Relaxed structures from a DFT study of N in place of O at the 180° domain wall on (010) in polar orthorhombic (Pca21) Hf0.5Zr0.5O2

They can include metastable forms and reference structures, such as a clean host or a free molecule. Learned potentials proposed many of the starting structures, and made any amorphous part.

The defect with the wall at one place (Hf36NO143Zr36, charge -1), relaxed in r2SCAN+rVV10:
216
Lattice="5.0629 5.2509 0 -5.0629 5.2509 0 -0.0001 0.0004 45.5355" pbc="T T T"
O -1.256 4.11 0.03
O 3.807 4.11 0.03
O -3.842 6.317 0.019
O 1.221 6.317 0.019
Hf 0.024 2.56 1.198
Zr -2.465 5.352 1.22
Zr 2.598 5.352 1.221
Hf 0.024 7.811 1.198
O 1.753 1.962 2.239
O 1.753 7.213 2.239
O -0.775 0.816 2.277
O -0.775 6.068 2.277
O -0.835 3.47 2.801
O -3.37 4.557 2.847
O 1.693 4.557 2.848
O -0.835 8.721 2.801
Zr -2.559 2.804 3.877
Zr 2.504 2.804 3.877
Hf -0.029 5.144 3.896
Hf -0.029 10.395 3.896
O -1.269 1.472 4.901
O -3.816 6.483 4.899
O 1.247 6.483 4.899
O -1.269 6.722 4.901
O 1.25 3.865 5.251
O -1.265 4.089 5.25
O 3.798 4.089 5.25
O 1.25 9.116 5.251
Hf -0.015 2.508 6.251
Zr -2.544 5.444 6.257
Zr 2.519 5.444 6.257
Hf -0.015 7.759 6.251
O 1.792 1.983 7.245
O 1.792 7.234 7.245
O -0.73 0.771 7.271
O -0.73 6.022 7.271
O -0.73 3.397 7.927
O -0.73 8.648 7.927
O -3.272 4.609 7.953
O 1.791 4.609 7.953
Zr -2.545 2.82 8.941
Zr 2.518 2.82 8.941
Hf -0.015 5.135 8.948
Hf -0.015 10.386 8.948
O -1.265 1.466 9.947
O -3.814 6.493 9.947
O 1.249 6.493 9.947
O -1.265 6.717 9.947
O 1.246 3.861 10.299
O -1.27 4.1 10.297
O 3.793 4.1 10.297
O 1.246 9.112 10.299
Hf -0.03 2.523 11.304
Zr -2.559 5.434 11.321
Zr 2.504 5.434 11.321
Hf -0.03 7.774 11.304
O 1.694 1.938 12.35
O 1.694 7.189 12.35
O -0.835 6.1 12.396
O 4.228 6.1 12.396
O -0.775 3.447 12.922
O -0.775 8.698 12.922
O -3.312 4.593 12.959
O 1.751 4.593 12.959
Zr -2.47 2.736 13.979
Zr 2.594 2.736 13.979
Hf 0.023 5.195 14.001
Hf 0.024 10.446 14
O -1.257 1.498 15.171
O 1.218 3.705 15.182
O -1.297 4.201 15.217
O 3.766 4.201 15.217
O -3.811 6.407 15.197
O 1.253 6.407 15.198
O -1.257 6.749 15.17
O 1.218 8.956 15.182
Hf -0.076 2.701 16.426
Hf -0.076 7.952 16.426
Zr -2.653 5.169 16.455
Zr 2.411 5.169 16.455
O -1.792 3.314 17.441
O -1.792 8.565 17.441
O 0.735 4.439 17.482
O 0.735 9.69 17.482
O 0.846 1.77 17.971
O -1.685 5.984 18.023
O 3.378 5.984 18.023
O 0.846 7.021 17.971
Hf 0.006 0.124 19.12
Hf 0.006 5.375 19.119
Zr -2.527 7.714 19.102
Zr 2.536 7.714 19.101
O 1.232 3.791 20.094
O -1.284 4.043 20.091
O 3.779 4.043 20.091
O 1.232 9.041 20.093
O -1.26 1.403 20.442
O -3.808 6.432 20.44
O 1.255 6.433 20.44
O -1.26 6.655 20.441
Hf -0.012 2.766 21.477
Zr -2.543 5.073 21.484
Zr 2.518 5.074 21.484
Hf -0.01 8.015 21.474
O -1.83 3.277 22.431
O -1.826 8.53 22.429
O 0.692 4.514 22.455
O 0.695 9.762 22.456
O 0.725 1.873 23.122
O -1.794 5.916 23.149
O 0.724 7.125 23.126
O 3.265 5.915 23.153
Hf 0.018 0.142 24.172
Hf 0.021 5.398 24.178
Zr -2.51 7.694 24.167
Zr 2.544 7.695 24.175
O 1.262 3.823 25.108
O -1.26 4.015 25.11
O 3.808 4.012 25.113
O 1.255 9.073 25.123
O -1.233 1.378 25.509
O -3.778 6.449 25.496
O 1.282 6.454 25.511
O -1.233 6.633 25.506
Hf 0.021 2.772 26.501
Zr -2.517 5.066 26.529
Zr 2.552 5.054 26.536
Hf 0.005 8.032 26.53
O -1.81 3.268 27.454
O -4.334 4.511 27.506
O 0.699 4.523 27.474
O -1.823 8.523 27.458
O 0.726 1.876 28.143
O -1.77 5.903 28.201
O 3.256 5.907 28.219
O 0.73 7.135 28.189
Hf 0.056 0.166 29.243
Hf 0.049 5.397 29.205
Zr 2.57 7.687 29.196
Zr -2.519 7.649 29.257
O 1.297 3.878 30.143
O -1.218 3.981 30.144
O 3.845 3.989 30.19
O 1.29 9.056 30.174
O -1.258 1.365 30.572
N -3.764 6.473 30.572
O 1.3 6.461 30.574
O -1.175 6.604 30.568
Hf 0.062 2.739 31.502
Zr -2.514 5.088 31.499
Zr 2.568 5.055 31.534
Hf 0.048 8.018 31.537
O -1.811 3.235 32.517
O 0.735 4.491 32.546
O -1.802 8.501 32.52
O 0.714 9.737 32.572
O 0.705 7.119 33.249
O 0.678 1.893 33.283
O -1.817 5.878 33.274
O 3.244 5.863 33.282
Hf 0.02 0.132 34.229
Hf 0.017 5.374 34.214
Zr -2.519 7.667 34.209
Zr 2.558 7.679 34.196
O 1.284 3.809 35.229
O -1.231 3.986 35.226
O 3.829 3.982 35.224
O 1.286 9.057 35.23
O -1.254 1.365 35.624
O -3.797 6.429 35.629
O 1.258 6.424 35.616
O -1.255 6.614 35.617
Hf 0.021 2.747 36.561
Zr -2.51 5.046 36.568
Zr 2.549 5.051 36.563
Hf 0.021 7.995 36.557
O -1.795 3.266 37.583
O 0.724 4.477 37.61
O -1.796 8.517 37.58
O 0.725 9.727 37.608
O 0.693 1.866 38.281
O -1.826 5.882 38.305
O 3.236 5.88 38.305
O 0.696 7.116 38.277
Zr -2.541 7.679 39.25
Hf -0.008 0.117 39.259
Hf -0.008 5.369 39.26
Zr 2.522 7.676 39.251
O 1.257 3.787 40.293
O -1.258 4.007 40.291
O 3.804 4.007 40.291
O 1.257 9.037 40.293
O -1.281 1.395 40.644
O -3.828 6.396 40.64
O 1.235 6.396 40.641
O -1.281 6.646 40.643
Hf 0.008 2.729 41.614
Zr -2.525 5.069 41.633
Zr 2.538 5.068 41.634
Hf 0.008 7.98 41.614
O -1.686 3.336 42.708
O -1.686 8.587 42.708
O -4.219 4.377 42.761
O 0.844 4.377 42.761
O 0.736 1.795 43.252
O -1.792 5.918 43.294
O 3.271 5.918 43.295
O 0.737 7.046 43.252
Zr 2.411 2.527 44.279
Hf -0.072 5.311 44.309
Hf 4.991 5.311 44.309
Zr 2.411 7.778 44.279
O -1.293 1.563 45.515
O 1.252 3.769 45.531
O -1.293 6.814 45.514
O 1.252 9.02 45.531

The defect with the wall at one place (Hf36NO143Zr36, charge -1), relaxed in r2SCAN+rVV10:
216
Lattice="5.0629 5.2509 0 -5.0629 5.2509 0 -0.0001 0.0004 45.5355" pbc="T T T"
O -1.301 4.095 0
O 3.762 4.095 0
O -3.817 6.302 0.018
O 1.246 6.301 0.018
Hf 0.026 2.549 1.226
Hf 0.026 7.8 1.226
Zr -2.461 5.332 1.255
Zr 2.602 5.332 1.256
O 1.742 1.936 2.242
O 1.742 7.187 2.242
O -0.785 6.062 2.283
O 4.278 6.062 2.284
O -0.894 3.48 2.773
O -3.427 4.518 2.825
O 1.636 4.518 2.825
O -0.895 8.731 2.773
Zr -2.585 2.786 3.902
Zr 2.478 2.786 3.902
Hf -0.056 5.126 3.92
Hf -0.055 10.377 3.92
O -1.282 1.458 4.895
O -3.829 6.458 4.892
O 1.234 6.458 4.892
O -1.282 6.708 4.894
O 1.211 3.846 5.243
O -1.303 4.067 5.242
O 3.759 4.067 5.241
O 1.211 9.096 5.244
Hf -0.039 2.485 6.277
Zr -2.569 5.425 6.285
Zr 2.494 5.426 6.284
Hf -0.039 7.734 6.275
O 1.78 1.97 7.229
O 1.778 7.22 7.232
O -0.742 5.986 7.256
O 4.32 5.987 7.256
O -0.772 3.373 7.928
O -0.774 8.625 7.924
O -3.315 4.583 7.953
O 1.748 4.583 7.952
Zr -2.598 2.799 8.973
Zr 2.465 2.803 8.969
Hf -0.066 5.106 8.976
Hf -0.069 10.352 8.972
O -1.308 1.421 9.92
O -3.859 6.487 9.904
O 1.212 6.481 9.917
O -1.307 6.675 9.913
O 1.185 3.868 10.307
O -1.329 4.042 10.309
O 3.731 4.044 10.307
O 1.183 9.116 10.307
Hf -0.06 2.471 11.316
Zr -2.598 5.439 11.316
Zr 2.469 5.427 11.331
Hf -0.072 7.732 11.328
O 1.793 1.992 12.225
O -0.75 5.969 12.282
O 4.312 5.98 12.289
O 1.771 7.222 12.256
O -0.762 3.356 12.987
O -3.306 4.586 12.988
O 1.738 4.595 13.017
O -0.751 8.596 12.991
Zr -2.624 2.819 13.993
Zr 2.418 2.789 14.03
Hf -0.083 5.108 14.01
Hf -0.067 10.384 14.036
N 1.182 1.283 14.961
O 1.174 6.518 14.958
O -1.302 6.673 14.966
O 3.68 6.66 14.967
O -1.347 4.042 15.343
O 1.17 3.937 15.402
O 3.718 4.041 15.387
O 1.178 9.114 15.357
Hf -0.062 2.457 16.281
Zr -2.636 5.479 16.291
Zr 2.438 5.454 16.337
Hf -0.085 7.744 16.334
O -0.76 6.016 17.348
O 1.744 7.243 17.317
O 1.74 1.99 17.369
O 4.265 6.015 17.363
O -0.747 3.38 18.049
O -3.319 4.617 18.056
O 1.775 4.633 18.091
O -0.76 8.627 18.051
Zr -2.581 2.843 18.994
Zr 2.464 2.832 19.026
Hf -0.067 5.119 19.011
Hf -0.062 10.375 19.016
O 1.185 1.261 20.037
O -1.329 1.447 20.032
O 1.188 6.519 20.022
O -1.329 6.694 20.029
O 1.208 3.887 20.429
O -1.307 4.076 20.42
O 3.762 4.078 20.424
O 1.215 9.136 20.416
Hf -0.068 2.502 21.364
Zr -2.594 5.451 21.369
Zr 2.465 5.458 21.362
Hf -0.06 7.754 21.357
O 1.75 1.982 22.386
O -0.768 6.025 22.409
O 4.29 6.026 22.414
O 1.751 7.235 22.383
O -0.742 3.386 23.08
O -3.283 4.618 23.106
O 1.783 4.621 23.106
O -0.737 8.635 23.08
Zr -2.566 2.823 24.054
Zr 2.499 2.825 24.05
Hf -0.035 5.132 24.059
Hf -0.037 10.382 24.06
O -1.302 1.463 25.095
O -3.849 6.493 25.093
O 1.214 6.494 25.092
O -1.301 6.713 25.094
O 1.238 3.855 25.445
O -1.279 4.104 25.442
O 3.784 4.104 25.443
O 1.238 9.105 25.446
Hf -0.051 2.52 26.415
Zr -2.583 5.432 26.434
Zr 2.481 5.432 26.435
Hf -0.052 7.77 26.415
O 1.643 1.914 27.509
O 1.642 7.164 27.509
O -0.887 6.122 27.561
O 4.176 6.122 27.561
O -0.78 3.453 28.054
O -3.314 4.583 28.097
O 1.749 4.583 28.097
O -0.78 8.704 28.054
Zr -2.455 2.723 29.08
Zr 2.607 2.723 29.08
Hf 0.027 5.189 29.111
Hf 0.027 10.44 29.111
O -1.298 1.481 30.332
O 1.249 3.687 30.317
O -1.298 6.731 30.332
O 1.249 8.938 30.317
O -1.266 4.183 30.356
O 3.797 4.183 30.356
O -3.853 6.39 30.368
O 1.21 6.39 30.368
Hf -0.07 2.689 31.534
Hf -0.069 7.941 31.534
Zr -2.643 5.148 31.557
Zr 2.42 5.148 31.557
O -1.799 3.287 32.576
O 0.729 4.433 32.614
O -1.799 8.538 32.576
O 0.729 9.684 32.614
O 0.788 1.78 33.139
O 0.788 7.031 33.139
O -1.74 5.943 33.185
O 3.323 5.943 33.185
Hf -0.018 0.106 34.232
Hf -0.018 5.357 34.233
Zr -2.551 7.696 34.213
Zr 2.511 7.696 34.213
O 1.222 3.779 35.238
O -1.294 4.018 35.236
O 3.769 4.018 35.236
O 1.222 9.03 35.238
O -1.297 1.385 35.588
O -3.846 6.413 35.588
O 1.217 6.413 35.588
O -1.298 6.636 35.588
Hf -0.033 2.742 36.588
Zr -2.566 5.057 36.594
Zr 2.496 5.057 36.594
Hf -0.033 7.993 36.588
O -1.84 3.268 37.582
O 0.681 4.48 37.608
O -1.84 8.519 37.582
O 0.681 9.731 37.608
O 0.681 1.854 38.264
O -1.84 5.893 38.291
O 3.223 5.893 38.291
O 0.681 7.105 38.264
Hf -0.034 0.116 39.285
Hf -0.034 5.367 39.285
Zr -2.567 7.682 39.278
Zr 2.496 7.682 39.278
O 1.216 3.785 40.284
O -1.298 4.009 40.284
O 3.765 4.009 40.284
O 1.217 9.036 40.285
O -1.295 1.39 40.636
O -3.842 6.402 40.634
O 1.221 6.402 40.634
O -1.295 6.641 40.636
Hf -0.019 2.729 41.64
Hf -0.019 7.979 41.64
Zr -2.553 5.068 41.658
Zr 2.51 5.068 41.658
O -1.742 3.314 42.687
O 0.787 4.402 42.733
O -1.742 8.566 42.687
O 0.787 9.653 42.734
O 0.726 1.804 43.258
O -1.8 5.91 43.296
O 3.262 5.91 43.295
O 0.726 7.055 43.259
Zr 2.419 2.516 44.315
Hf -0.073 5.308 44.337
Hf 4.989 5.308 44.337
Zr 2.419 7.767 44.315
O -1.27 1.547 45.519
O 1.208 3.754 45.508
O -1.269 6.798 45.519
O 1.208 9.005 45.508

The defect with the wall at one place (Hf36NO143Zr36, charge -1), relaxed in r2SCAN+rVV10:
216
Lattice="5.0629 5.2509 0 -5.0629 5.2509 0 -0.0001 0.0004 45.5355" pbc="T T T"
O -1.263 4.109 0.001
O 3.8 4.108 0.001
O -3.792 6.316 0.013
O 1.271 6.316 0.013
Hf 0.056 2.565 1.213
Zr -2.429 5.35 1.242
Zr 2.634 5.35 1.242
Hf 0.056 7.816 1.213
O 1.776 1.959 2.234
O 1.776 7.21 2.235
O -0.752 0.828 2.276
O -0.752 6.079 2.276
O -0.847 3.494 2.772
O -3.381 4.542 2.823
O 1.683 4.543 2.824
O -0.847 8.745 2.772
Zr -2.544 2.805 3.89
Zr 2.519 2.805 3.89
Hf -0.014 5.147 3.909
Hf -0.014 10.398 3.909
O -1.242 1.479 4.891
O -3.789 6.478 4.889
O 1.274 6.479 4.889
O -1.242 6.73 4.891
O 1.256 3.865 5.237
O -1.259 4.091 5.236
O 3.804 4.091 5.235
O 1.256 9.116 5.237
Hf 0.003 2.509 6.266
Zr -2.527 5.446 6.274
Zr 2.536 5.445 6.274
Hf 0.002 7.76 6.266
O 1.81 1.986 7.235
O 1.81 7.236 7.235
O -0.712 0.768 7.261
O -0.712 6.019 7.261
O -0.729 3.404 7.914
O -3.271 4.603 7.941
O 1.792 4.603 7.941
O -0.729 8.654 7.914
Zr -2.538 2.819 8.957
Zr 2.524 2.818 8.957
Hf -0.008 5.136 8.962
Hf -0.008 10.388 8.963
O -1.247 1.47 9.935
O -3.795 6.49 9.935
O 1.267 6.491 9.937
O -1.247 6.718 9.937
O 1.243 3.863 10.288
O -1.273 4.098 10.288
O 3.79 4.096 10.287
O 1.243 9.113 10.29
Hf -0.024 2.525 11.323
Zr -2.551 5.434 11.337
Zr 2.513 5.434 11.337
Hf -0.02 7.772 11.32
O 1.716 1.945 12.332
O 1.714 7.195 12.34
O -0.816 6.088 12.381
O 4.253 6.085 12.372
O -0.785 3.445 12.921
O 1.741 4.588 12.948
O -0.783 8.699 12.914
O -3.322 4.585 12.951
Zr -2.488 2.744 14.007
Zr 2.586 2.739 13.993
Hf 0.018 5.2 14.021
Hf 0.018 10.445 14.011
O -1.222 1.513 15.144
O -1.219 6.772 15.145
O 1.195 3.707 15.175
O -1.331 4.222 15.214
O 3.742 4.213 15.212
O -3.772 6.401 15.153
O 1.291 6.398 15.178
O 1.185 8.959 15.193
Hf -0.079 2.704 16.43
Zr -2.68 5.184 16.489
Zr 2.407 5.165 16.488
Hf -0.105 7.96 16.464
O -1.775 3.332 17.444
O -1.799 8.587 17.447
O 0.736 4.427 17.482
O 0.765 9.656 17.519
O 0.918 1.722 17.883
O -1.621 6.01 18
O 3.419 6.017 18.014
O 0.891 6.998 17.959
Hf 0.034 5.381 19.122
Zr 2.553 7.715 19.094
Hf 0.039 0.147 19.152
Zr -2.531 7.671 19.15
O 1.273 3.852 20.081
O -1.248 4.019 20.081
O 3.819 4.022 20.122
O 1.262 9.03 20.115
O -1.292 1.387 20.463
O 1.268 6.447 20.464
N -3.795 6.465 20.453
O -1.204 6.631 20.456
Hf 0.036 2.734 21.424
Zr -2.549 5.101 21.422
Zr 2.54 5.068 21.458
Hf 0.018 8.015 21.464
O -1.819 3.245 22.442
O -1.816 8.512 22.445
O 0.722 4.49 22.471
O 0.702 9.737 22.498
O 0.68 1.888 23.19
O -1.818 5.891 23.182
O 3.244 5.875 23.193
O 0.706 7.116 23.158
Hf 0.005 5.377 24.135
Zr -2.529 7.674 24.132
Zr 2.549 7.687 24.117
Hf 0.009 0.136 24.153
O 1.272 3.814 25.147
O -1.243 3.993 25.145
O 3.817 3.989 25.142
O 1.274 9.063 25.147
O -1.263 1.37 25.542
O -3.806 6.436 25.547
O 1.249 6.431 25.533
O -1.264 6.619 25.535
Hf 0.01 2.755 26.484
Zr -2.521 5.051 26.49
Zr 2.538 5.056 26.485
Hf 0.011 8.002 26.479
O -1.817 3.264 27.491
O 0.701 4.493 27.518
O -1.819 8.514 27.488
O 0.701 9.743 27.516
O 0.686 1.878 28.206
O -1.833 5.882 28.231
O 3.228 5.88 28.231
O 0.688 7.128 28.203
Hf 0 0.131 29.184
Hf 0.001 5.383 29.186
Zr -2.531 7.677 29.175
Zr 2.532 7.675 29.177
O 1.263 3.812 30.183
O -1.254 3.992 30.181
O 3.809 3.992 30.181
O 1.263 9.063 30.183
O -1.268 1.369 30.576
O -3.815 6.434 30.574
O 1.248 6.435 30.574
O -1.268 6.621 30.575
Hf 0.003 2.755 31.527
Zr -2.53 5.053 31.533
Zr 2.534 5.053 31.534
Hf 0.003 8.007 31.528
O -1.826 3.264 32.526
O -1.825 8.515 32.526
O 0.694 4.495 32.553
O 0.694 9.746 32.553
O 0.686 1.877 33.239
O 0.685 7.128 33.239
O -1.835 5.884 33.265
O 3.227 5.884 33.266
Hf -0.002 0.132 34.23
Hf -0.003 5.383 34.23
Zr -2.535 7.678 34.223
Zr 2.528 7.678 34.222
O 1.256 3.811 35.22
O -1.26 3.995 35.218
O 3.803 3.995 35.218
O 1.256 9.062 35.22
O -1.268 1.373 35.609
O -3.815 6.434 35.608
O 1.248 6.434 35.608
O -1.268 6.623 35.609
Hf 0.001 2.755 36.574
Zr -2.531 5.056 36.581
Zr 2.532 5.056 36.581
Hf 0.001 8.006 36.574
O -1.817 3.27 37.57
O 0.703 4.491 37.596
O -1.817 8.521 37.57
O 0.703 9.742 37.596
O 0.693 1.871 38.269
O -1.828 5.891 38.295
O 3.235 5.891 38.295
O 0.693 7.122 38.269
Hf -0.008 0.126 39.274
Hf -0.008 5.377 39.274
Zr -2.541 7.686 39.267
Zr 2.522 7.686 39.267
O 1.248 3.796 40.277
O -1.267 4.013 40.277
O 3.796 4.013 40.277
O 1.248 9.047 40.277
O -1.269 1.397 40.633
O -3.816 6.411 40.631
O 1.247 6.411 40.631
O -1.269 6.648 40.633
Hf 0.011 2.738 41.627
Zr -2.523 5.076 41.646
Zr 2.54 5.075 41.646
Hf 0.011 7.989 41.627
O -1.709 3.324 42.681
O -4.244 4.409 42.728
O 0.819 4.409 42.728
O -1.709 8.575 42.681
O 0.752 1.814 43.252
O -1.775 5.916 43.291
O 3.287 5.916 43.291
O 0.752 7.065 43.252
Hf -0.044 0.069 44.325
Hf -0.044 5.319 44.325
Zr -2.618 7.777 44.301
Zr 2.445 7.777 44.301
O -1.244 1.561 45.51
O 1.245 3.769 45.502
O -1.243 6.812 45.51
O 1.246 9.02 45.502

The defect with the wall at one place (Hf36NO143Zr36, charge -1), relaxed in r2SCAN+rVV10:
216
Lattice="5.0629 5.2509 0 -5.0629 5.2509 0 -0.0001 0.0004 45.5355" pbc="T T T"
O -1.255 4.108 0.004
O 3.808 4.108 0.003
O -3.794 6.317 0.011
O 1.269 6.317 0.012
Hf 0.06 2.561 1.21
Zr -2.429 5.351 1.236
Zr 2.634 5.351 1.236
Hf 0.06 7.812 1.21
O 1.785 1.959 2.231
O 1.785 7.21 2.231
O -0.743 0.819 2.272
O -0.743 6.07 2.272
O -0.83 3.483 2.779
O -3.364 4.544 2.829
O 1.699 4.544 2.829
O -0.83 8.734 2.779
Zr -2.535 2.802 3.888
Zr 2.528 2.802 3.887
Hf -0.006 5.142 3.906
Hf -0.005 10.393 3.906
O -1.234 1.472 4.888
O -3.781 6.477 4.886
O 1.282 6.478 4.886
O -1.234 6.723 4.888
O 1.267 3.864 5.24
O -1.248 4.083 5.238
O 3.815 4.083 5.238
O 1.267 9.115 5.239
Hf 0.015 2.501 6.26
Zr -2.515 5.443 6.268
Zr 2.548 5.443 6.268
Hf 0.015 7.752 6.26
O 1.834 1.987 7.226
O 1.834 7.239 7.225
O -0.687 0.755 7.252
O -0.687 6.006 7.251
O -0.706 3.391 7.92
O -3.248 4.604 7.947
O 1.815 4.604 7.947
O -0.706 8.642 7.92
Zr -2.529 2.82 8.954
Zr 2.534 2.819 8.954
Hf 0.001 5.123 8.959
Hf 0.001 10.375 8.96
O -1.24 1.447 9.914
O -3.787 6.5 9.913
O 1.276 6.501 9.912
O -1.24 6.696 9.913
O 1.258 3.88 10.299
O -1.258 4.067 10.298
O 3.804 4.067 10.297
O 1.258 9.13 10.299
Hf 0.005 2.497 11.307
Zr -2.525 5.447 11.316
Zr 2.537 5.448 11.314
Hf 0.005 7.745 11.305
O -0.693 0.754 12.289
O 1.831 1.989 12.26
O -0.69 6.003 12.288
O 1.829 7.239 12.264
O -0.703 3.388 12.964
O -3.246 4.603 12.989
O 1.817 4.605 12.987
O -0.705 8.639 12.96
Zr -2.528 2.81 14.005
Zr 2.535 2.815 13.999
Hf 0.005 5.13 14.009
Hf 0.001 10.375 14.002
O -1.234 1.455 14.974
O -3.788 6.491 14.956
O 1.285 6.485 14.972
O -1.236 6.707 14.963
O 1.253 3.863 15.328
O -1.261 4.079 15.332
O 3.799 4.086 15.329
O 1.251 9.11 15.329
Hf -0.003 2.512 16.357
Zr -2.541 5.434 16.362
Zr 2.528 5.426 16.382
Hf -0.019 7.77 16.374
O 1.757 1.952 17.335
O -0.798 0.835 17.426
O -0.786 6.051 17.39
O 1.73 7.188 17.379
O -0.739 3.419 17.98
O -3.289 4.583 17.982
O 1.76 4.591 17.997
O -0.759 8.653 17.972
Zr -2.454 2.738 19.027
Zr 2.544 2.709 19.069
Hf -5 5.215 19.071
Hf 0.033 5.212 19.05
O 1.244 3.812 20.233
N -3.806 6.494 20.239
O -1.204 6.732 20.201
O 1.249 8.981 20.224
O -1.317 1.476 20.257
O -1.275 4.185 20.252
O 3.795 4.183 20.269
O 1.253 6.448 20.252
Hf -0.008 2.686 21.409
Zr -2.661 5.219 21.421
Hf -0.051 7.964 21.443
Zr 2.447 5.192 21.462
O -1.768 3.255 22.485
O 0.761 4.445 22.534
O -1.792 8.533 22.472
O 0.738 9.698 22.533
O 0.802 7.044 23.047
O 0.776 1.808 23.092
O 3.32 5.919 23.138
O -1.735 5.953 23.105
Hf 0.004 0.12 24.142
Hf -0.006 5.368 24.121
Zr -2.537 7.703 24.111
Zr 2.541 7.711 24.097
O 1.254 3.796 25.162
O -1.261 4.022 25.157
O 3.8 4.015 25.153
O 1.255 9.048 25.156
O -1.283 1.391 25.523
O -3.83 6.428 25.525
O 1.223 6.423 25.508
O -1.289 6.643 25.515
Hf -0.01 2.755 26.484
Zr -2.542 5.065 26.488
Zr 2.515 5.069 26.481
Hf -0.01 8.003 26.478
O -1.825 3.276 27.498
O 0.695 4.495 27.525
O -1.825 8.527 27.495
O 0.695 9.744 27.521
O 0.684 1.878 28.199
O -1.836 5.893 28.224
O 3.225 5.891 28.223
O 0.686 7.128 28.195
Hf -0.011 0.135 29.18
Hf -0.01 5.387 29.183
Zr -2.542 7.685 29.171
Zr 2.521 7.682 29.173
O 1.253 3.816 30.186
O -1.264 3.999 30.183
O 3.799 4 30.183
O 1.252 9.066 30.184
O -1.281 1.377 30.574
O -3.828 6.437 30.572
O 1.235 6.438 30.573
O -1.281 6.629 30.574
Hf -0.007 2.759 31.525
Zr -2.54 5.06 31.53
Zr 2.523 5.059 31.531
Hf -0.008 8.011 31.526
O -1.833 3.27 32.528
O -1.833 8.521 32.528
O 0.687 4.499 32.554
O 0.687 9.75 32.554
O 0.678 1.881 33.239
O 0.678 7.132 33.239
O -1.843 5.888 33.266
O 3.22 5.888 33.266
Hf -0.01 0.136 34.228
Hf -0.01 5.387 34.228
Zr -2.542 7.682 34.22
Zr 2.521 7.682 34.219
O 1.251 3.815 35.221
O -1.265 3.999 35.219
O 3.798 3.999 35.219
O 1.251 9.066 35.221
O -1.276 1.377 35.61
O -3.823 6.437 35.608
O 1.24 6.437 35.608
O -1.276 6.628 35.61
Hf -0.004 2.758 36.571
Zr -2.537 5.059 36.578
Zr 2.526 5.06 36.578
Hf -0.004 8.009 36.571
O -1.821 3.274 37.571
O 0.699 4.493 37.597
O -1.821 8.525 37.571
O 0.699 9.744 37.597
O 0.688 1.875 38.269
O -1.832 5.893 38.295
O 3.23 5.893 38.295
O 0.688 7.126 38.269
Hf -0.012 0.129 39.271
Hf -0.012 5.38 39.271
Zr -2.544 7.688 39.264
Zr 2.519 7.688 39.264
O 1.247 3.799 40.278
O -1.268 4.016 40.278
O 3.795 4.016 40.278
O 1.247 9.05 40.278
O -1.273 1.4 40.634
O -3.82 6.412 40.631
O 1.243 6.412 40.631
O -1.273 6.651 40.634
Hf 0.01 2.739 41.625
Zr -2.524 5.078 41.643
Zr 2.539 5.078 41.643
Hf 0.01 7.99 41.625
O -1.706 3.329 42.684
O -4.24 4.408 42.731
O 0.823 4.408 42.731
O -1.706 8.58 42.684
O 0.752 1.816 43.252
O -1.775 5.919 43.29
O 3.288 5.919 43.291
O 0.752 7.067 43.252
Hf -0.045 0.07 44.322
Hf -0.045 5.321 44.322
Zr -2.618 7.779 44.298
Zr 2.445 7.779 44.298
O -1.246 1.561 45.51
O 1.254 3.771 45.508
O -1.246 6.812 45.51
O 1.254 9.022 45.508
